Relaxed structures from a DFT study of MoF3 adsorbed on Mo/Si-terminated tetragonal MoSi2(110)

They can include metastable forms and reference structures, such as a clean host or a free molecule. Learned potentials proposed many of the starting structures, and made any amorphous part.

A slab (F3Mo29Si56, net moment 0.7 μB), relaxed in rev-vdW-DF2 with the first 42 atoms held:
88
Lattice="12.0174 0 0 -6.0044 10.4182 0 0 0 25" pbc="T T F"
Si 10.746 0.245 6
Mo 8.155 0.744 6
Si 5.564 1.243 6
Si 3.021 1.733 6
Mo 0.43 2.232 6
Si 9.857 2.732 6
Si 7.314 3.222 6
Mo 4.723 3.721 6
Si 2.132 4.22 6
Si -0.411 4.71 6
Mo -3.002 5.209 6
Si 6.424 5.708 6
Si 3.881 6.198 6
Mo 1.29 6.697 6
Si -1.301 7.197 6
Si -3.844 7.686 6
Mo 5.583 8.186 6
Si 2.992 8.685 6
Si 0.449 9.175 6
Mo -2.142 9.674 6
Si -4.733 10.173 6
Mo 0 0 8.274
Si 9.426 0.499 8.274
Si 6.884 0.989 8.274
Mo 4.293 1.488 8.274
Si 1.702 1.988 8.274
Si -0.841 2.477 8.274
Mo 8.585 2.977 8.274
Si 5.994 3.476 8.274
Si 3.451 3.966 8.274
Mo 0.86 4.465 8.274
Si -1.731 4.964 8.274
Si 7.744 5.454 8.274
Mo 5.153 5.953 8.274
Si 2.562 6.452 8.274
Si 0.019 6.942 8.274
Mo -2.572 7.441 8.274
Si 6.854 7.941 8.274
Si 4.312 8.431 8.274
Mo 1.721 8.93 8.274
Si -0.871 9.429 8.274
Si -3.413 9.919 8.274
Mo 8.157 0.755 10.528
Mo 0.435 2.24 10.541
Mo 4.723 3.721 10.519
Mo 9.011 5.202 10.541
Mo 1.288 6.686 10.528
Si -3.849 7.695 10.55
Mo 5.579 8.171 10.499
Mo -2.138 9.689 10.498
Si 10.745 0.232 10.558
Si 5.571 1.246 10.568
Si 3.021 1.74 10.563
Si 9.867 2.735 10.607
Si 7.322 3.223 10.584
Si 2.124 4.218 10.584
Si -0.422 4.707 10.61
Si 6.425 5.702 10.563
Si 3.874 6.195 10.568
Si -1.3 7.209 10.558
Si 2.991 8.676 10.555
Si 0.449 9.183 10.554
Si -4.728 10.165 10.551
Mo 4.295 1.501 12.714
Mo 5.151 5.94 12.714
Mo -2.587 7.508 12.696
Mo 1.72 8.928 12.701
Mo 6.026 10.355 12.699
Si 9.407 0.425 12.817
Si 6.918 0.994 12.837
Si 1.719 1.934 12.819
Mo 8.625 2.957 12.816
Si 5.984 3.456 12.818
Si 3.461 3.985 12.818
Mo 0.821 4.481 12.815
Si 7.728 5.506 12.816
Si 2.527 6.445 12.836
Si 0.037 7.012 12.816
Si 6.828 7.918 12.801
Si 4.329 8.399 12.802
Si -0.888 9.46 12.802
Si -3.388 9.943 12.801
Si -0.807 2.283 12.876
Si -1.768 5.166 12.885
Mo -1.29 3.721 14.721
F 8.805 3.089 14.957
F 0.64 4.326 14.956
F -1.295 3.736 16.628

A slab (F3Mo29Si56), relaxed in rev-vdW-DF2 with the first 42 atoms held:
88
Lattice="12.0174 0 0 -6.0044 10.4182 0 0 0 25" pbc="T T F"
Si 10.746 0.245 6
Mo 8.155 0.744 6
Si 5.564 1.243 6
Si 3.021 1.733 6
Mo 0.43 2.232 6
Si 9.857 2.732 6
Si 7.314 3.222 6
Mo 4.723 3.721 6
Si 2.132 4.22 6
Si -0.411 4.71 6
Mo -3.002 5.209 6
Si 6.424 5.708 6
Si 3.881 6.198 6
Mo 1.29 6.697 6
Si -1.301 7.197 6
Si -3.844 7.686 6
Mo 5.583 8.186 6
Si 2.992 8.685 6
Si 0.449 9.175 6
Mo -2.142 9.674 6
Si -4.733 10.173 6
Mo 0 0 8.274
Si 9.426 0.499 8.274
Si 6.884 0.989 8.274
Mo 4.293 1.488 8.274
Si 1.702 1.988 8.274
Si -0.841 2.477 8.274
Mo 8.585 2.977 8.274
Si 5.994 3.476 8.274
Si 3.451 3.966 8.274
Mo 0.86 4.465 8.274
Si -1.731 4.964 8.274
Si 7.744 5.454 8.274
Mo 5.153 5.953 8.274
Si 2.562 6.452 8.274
Si 0.019 6.942 8.274
Mo -2.572 7.441 8.274
Si 6.854 7.941 8.274
Si 4.312 8.431 8.274
Mo 1.721 8.93 8.274
Si -0.871 9.429 8.274
Si -3.413 9.919 8.274
Mo 8.159 0.76 10.526
Mo 0.437 2.228 10.509
Mo 4.72 3.721 10.508
Si -0.398 4.706 10.54
Mo 1.293 6.698 10.508
Mo 5.577 8.188 10.51
Mo -2.144 9.657 10.525
Si 10.74 0.25 10.574
Si 5.571 1.242 10.57
Si 3.022 1.725 10.566
Si 9.86 2.739 10.587
Si 7.318 3.233 10.594
Si 2.148 4.213 10.552
Mo -3.002 5.208 10.551
Si 6.417 5.71 10.558
Si 3.864 6.205 10.55
Si -1.301 7.187 10.588
Si -3.843 7.674 10.592
Si 2.99 8.693 10.565
Si 0.441 9.177 10.57
Si -4.727 10.166 10.57
Mo 4.293 1.471 12.711
Mo 0.888 4.454 12.683
Mo 5.109 5.965 12.691
Mo 1.719 8.951 12.709
Mo -6.002 10.416 12.715
Si 9.385 0.519 12.844
Si 6.928 0.983 12.836
Si 1.699 1.98 12.82
Si -0.767 2.446 12.819
Mo 8.591 3.026 12.827
Si 5.907 3.476 12.816
Si 3.47 3.956 12.835
Si -1.572 4.933 12.821
Si 2.53 6.466 12.839
Si 0.098 6.95 12.823
Mo -2.586 7.394 12.826
Si 6.774 7.966 12.813
Si 4.308 8.44 12.819
Si -0.916 9.435 12.843
Si -3.372 9.899 12.833
Si 7.563 5.489 12.893
Mo -2.913 5.193 14.743
F 8.467 3.297 14.993
F -2.789 7.188 14.995
F -2.385 5.088 16.581
